Relaxed structures from a DFT study of these cases:
- the reaction Hf(CO)* + CO(g) → Hf(CO)2* at a top Hf atom (originally bonded to 6 F) on amorphous HfF4
- the reaction Hf(CO)2* + 4 F* → Hf vacancy + HfF4(CO)2(g) at a top Hf atom (originally bonded to 6 F) on amorphous HfF4
- the reaction Hf* + 4 F* → Hf vacancy + HfF4(g) at a top Hf atom (originally bonded to 6 F) on amorphous HfF4
- the reaction Hf* + 4 F* + 2 CO(g) → Hf vacancy + HfF4(CO)2(g) at a top Hf atom (originally bonded to 6 F) on amorphous HfF4
- a top Hf atom (originally bonded to 6 F) carrying 1 CO on amorphous HfF4
- a top Hf atom (originally bonded to 6 F) carrying 2 CO on amorphous HfF4

They can include metastable forms and reference structures, such as a clean host or a free molecule. Learned potentials proposed many of the starting structures, and made any amorphous part.

A slab (C2F84Hf21O2), relaxed in r2SCAN+rVV10 with the first 41 atoms held:
109
Lattice="11.8 0 0 0 11.8 0 0 0 30" pbc="T T F"
F 5.717 9.584 6
F 1.492 7.548 6.907
F 9.397 2.659 7.144
F 1.214 11.111 7.293
F 5.964 4.958 7.647
F 2.848 3.16 7.697
F 9.274 11.02 7.718
F 5.382 11.571 7.737
F 3.58 6.214 7.822
F 3.494 8.928 7.803
Hf 5.394 9.531 7.841
F 5.854 7.575 8.051
F 11.416 1.073 8.326
F 5.754 2.096 8.572
F 0.294 3.442 8.555
F 7.288 9.639 8.612
F 8.407 6.707 8.658
Hf 2.073 7.484 8.687
Hf 10.201 2.698 8.822
F 10.072 4.825 8.817
F 11.653 7.276 8.796
F 3.118 0.094 8.944
F 1.584 5.478 9.087
Hf 5.205 5.897 9.073
Hf 1.021 11.507 9.11
F 1.482 9.423 9.271
Hf 2.189 3.504 9.42
Hf 8.826 10.73 9.517
Hf 5.036 0.693 9.615
F 9.318 0.978 9.594
F 9.474 8.8 9.646
Hf 9.971 6.732 9.745
F 4.931 10.3 9.732
F 11.016 10.793 9.744
F 8.427 3.249 9.844
F 3.878 7.447 9.807
F 1.375 1.622 9.867
F 7.02 11.754 9.894
F 3.743 4.77 10.005
F 3.712 2.307 10.123
F 6.196 4.356 10.172
F 6.276 6.864 10.513
F 10.858 2.754 10.875
F 1.648 7.351 10.862
F 10.905 5.315 10.999
F 1.69 11.219 11.124
F 6.044 1.952 11.171
F 1.31 3.747 11.304
F 8.673 6.665 11.322
F 11.064 7.749 11.26
F 7.378 8.955 11.445
F 4.118 0.249 11.479
Hf 7.364 3.434 11.555
F 9.014 11.059 11.603
F 8.428 1.681 12.037
F 11.29 0.336 12.149
F 9.181 4.109 12.269
F 6.896 5.229 12.372
Hf 6.967 7.352 12.446
Hf 11.372 3.972 12.479
F 2.245 9.226 12.495
F 4.918 7.203 12.61
Hf 0.776 7.742 12.644
F 0.741 5.679 12.717
Hf 2.831 11.155 12.788
F 11.469 9.491 12.869
F 4.585 10.111 12.857
Hf 9.669 0.485 13.133
F 2.386 1.353 13.096
F 4.233 4.508 13.293
F 10.575 2.349 13.443
F 6.803 3.001 13.502
F 2.515 6.963 13.605
F 1.18 3.393 13.743
F 10.92 7.147 13.707
F 4.647 1.575 13.804
F 8.499 7.24 13.791
F 6.644 8.922 13.836
F 6.55 11.618 13.928
F 9.417 10.439 14.062
F 1.222 11.025 14.06
Hf 3.13 2.932 14.324
F 10.745 4.776 14.274
F 6.198 6.399 14.428
Hf 4.211 6.312 14.488
F 8.392 1.269 14.637
F 0.946 8.538 14.684
F 10.906 0.247 14.82
F 3.557 11.065 14.771
F 4.274 8.433 14.885
Hf 11.345 10.024 14.929
Hf 5.415 10.157 14.854
Hf 6.409 1.726 15.065
F 8.399 4.986 15.117
F 2.828 4.79 15.16
Hf 9.737 6.342 15.26
F 4.945 3.18 15.466
F 10.184 8.472 15.654
F 2.548 2.029 15.849
F 5.503 0.188 16.034
C 0.435 6.397 16.192
F 4.386 6.346 16.362
F 6.288 9.547 16.414
F 7.112 2.326 16.689
C 7.805 7.093 16.666
F 0.137 10.318 16.687
O 1.274 6.449 16.934
F 10.014 5.929 17.115
O 7.044 7.085 17.487

A slab (C2F84Hf21O2), relaxed in r2SCAN+rVV10 with the first 41 atoms held:
109
Lattice="11.8 0 0 0 11.8 0 0 0 30" pbc="T T F"
F 5.717 9.584 6
F 1.492 7.548 6.907
F 9.397 2.659 7.144
F 1.214 11.111 7.293
F 5.964 4.958 7.647
F 2.848 3.16 7.697
F 9.274 11.02 7.718
F 5.382 11.571 7.737
F 3.58 6.214 7.822
F 3.494 8.928 7.803
Hf 5.394 9.531 7.841
F 5.854 7.575 8.051
F 11.416 1.073 8.326
F 5.754 2.096 8.572
F 0.294 3.442 8.555
F 7.288 9.639 8.612
F 8.407 6.707 8.658
Hf 2.073 7.484 8.687
Hf 10.201 2.698 8.822
F 10.072 4.825 8.817
F 11.653 7.276 8.796
F 3.118 0.094 8.944
F 1.584 5.478 9.087
Hf 5.205 5.897 9.073
Hf 1.021 11.507 9.11
F 1.482 9.423 9.271
Hf 2.189 3.504 9.42
Hf 8.826 10.73 9.517
Hf 5.036 0.693 9.615
F 9.318 0.978 9.594
F 9.474 8.8 9.646
Hf 9.971 6.732 9.745
F 4.931 10.3 9.732
F 11.016 10.793 9.744
F 8.427 3.249 9.844
F 3.878 7.447 9.807
F 1.375 1.622 9.867
F 7.02 11.754 9.894
F 3.743 4.77 10.005
F 3.712 2.307 10.123
F 6.196 4.356 10.172
F 6.264 6.856 10.541
F 10.875 2.738 10.862
F 1.627 7.387 10.871
F 10.923 5.296 10.955
F 1.706 11.216 11.123
F 6.019 1.931 11.169
F 1.336 3.741 11.316
F 8.665 6.623 11.315
F 11.023 7.679 11.372
F 4.134 0.247 11.477
Hf 7.345 3.411 11.541
F 7.416 8.914 11.499
F 9.021 11.058 11.59
F 8.392 1.655 12.027
F 11.291 0.349 12.133
F 9.151 4.07 12.172
F 6.883 5.198 12.386
Hf 11.359 3.985 12.452
Hf 7.003 7.305 12.48
F 2.28 9.238 12.505
F 0.734 5.692 12.693
F 4.956 7.183 12.658
Hf 0.811 7.758 12.691
Hf 2.855 11.169 12.785
F 11.485 9.475 12.894
F 4.619 10.11 12.859
F 2.391 1.395 13.042
Hf 9.673 0.504 13.12
F 4.217 4.501 13.284
F 10.555 2.374 13.433
F 6.788 2.989 13.504
F 2.528 6.958 13.632
F 4.626 1.534 13.816
F 1.138 3.426 13.778
F 8.569 7.072 13.823
F 6.691 8.857 13.892
F 6.567 11.592 13.935
F 10.5 4.881 14.04
F 11.155 7.154 14.01
F 9.443 10.485 14.032
F 1.224 11.118 14.009
Hf 3.115 2.932 14.301
Hf 4.228 6.292 14.516
F 6.224 6.315 14.472
F 8.383 1.28 14.633
F 1.052 8.676 14.728
F 10.913 0.303 14.816
F 3.553 11.013 14.773
F 4.306 8.403 14.898
Hf 5.43 10.135 14.854
Hf 11.389 10.091 14.948
Hf 6.398 1.705 15.06
F 2.831 4.79 15.165
F 4.929 3.169 15.443
Hf 9.794 6.436 15.421
F 10.13 8.63 15.608
F 8.665 4.931 15.732
F 2.519 2.031 15.823
F 5.487 0.17 16.025
C 0.018 5.089 16.327
F 4.387 6.331 16.392
F 6.291 9.557 16.433
F 7.083 2.314 16.688
C 7.774 7.157 16.681
F 0.157 10.423 16.705
O 0.665 4.474 17.005
F 10.213 6.676 17.282
O 7.015 7.134 17.502

A slab (C2F84Hf21O2), relaxed in r2SCAN+rVV10 with the first 41 atoms held:
109
Lattice="11.8 0 0 0 11.8 0 0 0 30" pbc="T T F"
F 5.717 9.584 6
F 1.492 7.548 6.907
F 9.397 2.659 7.144
F 1.214 11.111 7.293
F 5.964 4.958 7.647
F 2.848 3.16 7.697
F 9.274 11.02 7.718
F 5.382 11.571 7.737
F 3.58 6.214 7.822
F 3.494 8.928 7.803
Hf 5.394 9.531 7.841
F 5.854 7.575 8.051
F 11.416 1.073 8.326
F 5.754 2.096 8.572
F 0.294 3.442 8.555
F 7.288 9.639 8.612
F 8.407 6.707 8.658
Hf 2.073 7.484 8.687
Hf 10.201 2.698 8.822
F 10.072 4.825 8.817
F 11.653 7.276 8.796
F 3.118 0.094 8.944
F 1.584 5.478 9.087
Hf 5.205 5.897 9.073
Hf 1.021 11.507 9.11
F 1.482 9.423 9.271
Hf 2.189 3.504 9.42
Hf 8.826 10.73 9.517
Hf 5.036 0.693 9.615
F 9.318 0.978 9.594
F 9.474 8.8 9.646
Hf 9.971 6.732 9.745
F 4.931 10.3 9.732
F 11.016 10.793 9.744
F 8.427 3.249 9.844
F 3.878 7.447 9.807
F 1.375 1.622 9.867
F 7.02 11.754 9.894
F 3.743 4.77 10.005
F 3.712 2.307 10.123
F 6.196 4.356 10.172
F 6.281 6.838 10.547
F 10.86 2.77 10.872
F 1.644 7.336 10.862
F 10.906 5.324 10.988
F 1.729 11.217 11.118
F 6.013 1.925 11.172
F 11.069 7.764 11.246
F 1.299 3.794 11.307
F 8.689 6.645 11.355
F 4.163 0.228 11.471
Hf 7.34 3.396 11.538
F 7.402 8.9 11.566
F 9.026 11.044 11.588
F 8.4 1.648 12.008
F 11.298 0.412 12.089
F 9.14 4.079 12.205
F 6.884 5.164 12.397
Hf 11.333 3.994 12.478
Hf 7.001 7.273 12.518
F 2.306 9.229 12.475
F 4.951 7.149 12.644
Hf 0.783 7.774 12.642
F 0.639 5.703 12.798
F 11.558 9.575 12.804
Hf 2.892 11.145 12.776
F 4.645 10.089 12.875
F 2.384 1.384 12.981
Hf 9.688 0.495 13.096
F 4.197 4.427 13.274
F 10.511 2.388 13.452
F 6.768 2.929 13.509
F 2.512 6.918 13.53
F 10.88 7.315 13.677
F 4.588 1.413 13.807
F 1.105 3.373 13.753
F 8.488 6.978 13.945
F 6.668 8.788 13.957
F 9.487 10.465 14.015
F 1.26 11.132 14
F 6.563 11.487 13.992
F 10.45 4.849 14.161
Hf 3.082 2.871 14.288
Hf 4.154 6.242 14.489
F 6.148 6.243 14.455
F 8.367 1.229 14.588
F 1.014 8.608 14.632
F 10.932 0.314 14.778
F 3.527 10.931 14.787
F 4.217 8.339 14.869
Hf 5.383 10.027 14.919
Hf 11.436 10.102 14.89
Hf 6.359 1.574 15.021
F 2.79 4.717 15.143
F 4.91 3.049 15.431
Hf 10.008 6.506 15.418
F 10.233 8.628 15.611
F 2.475 1.943 15.789
C 7.916 5.149 16.013
F 0.036 6.432 15.96
F 5.454 0.073 16.054
F 4.334 6.268 16.361
F 6.126 9.39 16.524
F 0.25 10.455 16.626
F 7.101 2.144 16.651
O 7.065 4.817 16.661
C 10.537 4.383 16.837
F 9.208 6.895 17.115
O 10.99 3.558 17.444

A slab (C2F84Hf21O2), relaxed in r2SCAN+rVV10 with the first 41 atoms held:
109
Lattice="11.8 0 0 0 11.8 0 0 0 30" pbc="T T F"
F 5.717 9.584 6
F 1.492 7.548 6.907
F 9.397 2.659 7.144
F 1.214 11.111 7.293
F 5.964 4.958 7.647
F 2.848 3.16 7.697
F 9.274 11.02 7.718
F 5.382 11.571 7.737
F 3.58 6.214 7.822
F 3.494 8.928 7.803
Hf 5.394 9.531 7.841
F 5.854 7.575 8.051
F 11.416 1.073 8.326
F 5.754 2.096 8.572
F 0.294 3.442 8.555
F 7.288 9.639 8.612
F 8.407 6.707 8.658
Hf 2.073 7.484 8.687
Hf 10.201 2.698 8.822
F 10.072 4.825 8.817
F 11.653 7.276 8.796
F 3.118 0.094 8.944
F 1.584 5.478 9.087
Hf 5.205 5.897 9.073
Hf 1.021 11.507 9.11
F 1.482 9.423 9.271
Hf 2.189 3.504 9.42
Hf 8.826 10.73 9.517
Hf 5.036 0.693 9.615
F 9.318 0.978 9.594
F 9.474 8.8 9.646
Hf 9.971 6.732 9.745
F 4.931 10.3 9.732
F 11.016 10.793 9.744
F 8.427 3.249 9.844
F 3.878 7.447 9.807
F 1.375 1.622 9.867
F 7.02 11.754 9.894
F 3.743 4.77 10.005
F 3.712 2.307 10.123
F 6.196 4.356 10.172
F 6.266 6.859 10.525
F 10.832 2.8 10.89
F 1.635 7.347 10.861
F 10.871 5.332 11.006
F 1.757 11.211 11.121
F 6.017 1.917 11.165
F 1.262 3.833 11.298
F 8.635 6.61 11.274
F 11.047 7.76 11.302
F 4.195 0.228 11.463
Hf 7.34 3.384 11.54
F 7.403 8.903 11.557
F 9.036 11.032 11.609
F 8.417 1.641 12.019
F 11.296 0.43 12.096
F 9.116 4.094 12.263
F 6.836 5.139 12.374
Hf 11.293 4.024 12.519
Hf 6.974 7.258 12.472
F 2.361 9.229 12.465
F 4.923 7.11 12.614
Hf 0.811 7.808 12.639
F 0.588 5.756 12.816
F 11.638 9.618 12.815
Hf 2.94 11.155 12.775
F 2.388 1.416 12.882
F 4.689 10.096 12.867
Hf 9.698 0.481 13.121
F 4.195 4.375 13.238
F 10.49 2.398 13.471
F 6.731 2.872 13.498
F 2.503 6.882 13.548
F 1.09 3.378 13.738
F 8.535 6.841 13.714
F 4.534 1.271 13.824
F 10.93 7.45 13.804
F 6.681 8.73 13.958
F 1.295 11.216 13.974
F 6.606 11.414 14.034
F 9.581 10.417 14.066
Hf 3.063 2.826 14.25
F 10.483 4.946 14.232
F 6.173 6.219 14.416
Hf 4.184 6.183 14.453
F 8.361 1.206 14.594
F 1.136 8.666 14.635
F 10.953 0.338 14.795
F 4.231 8.261 14.848
F 3.5 10.789 14.79
Hf 5.385 9.957 14.935
Hf 11.545 10.153 14.921
Hf 6.341 1.503 15.015
F 2.789 4.674 15.11
F 4.886 2.984 15.38
Hf 9.815 6.675 15.401
F 2.436 1.879 15.728
C 7.996 5.079 15.948
F 10.555 8.643 15.886
F 5.398 0.011 16.032
C 0.554 6.52 16.165
F 8.317 7.572 16.157
F 4.374 6.172 16.324
O 7.168 4.641 16.56
F 6.026 9.34 16.582
F 0.467 10.597 16.592
F 7.03 2.005 16.68
O 1.424 6.482 16.872
F 10.195 5.76 17.046
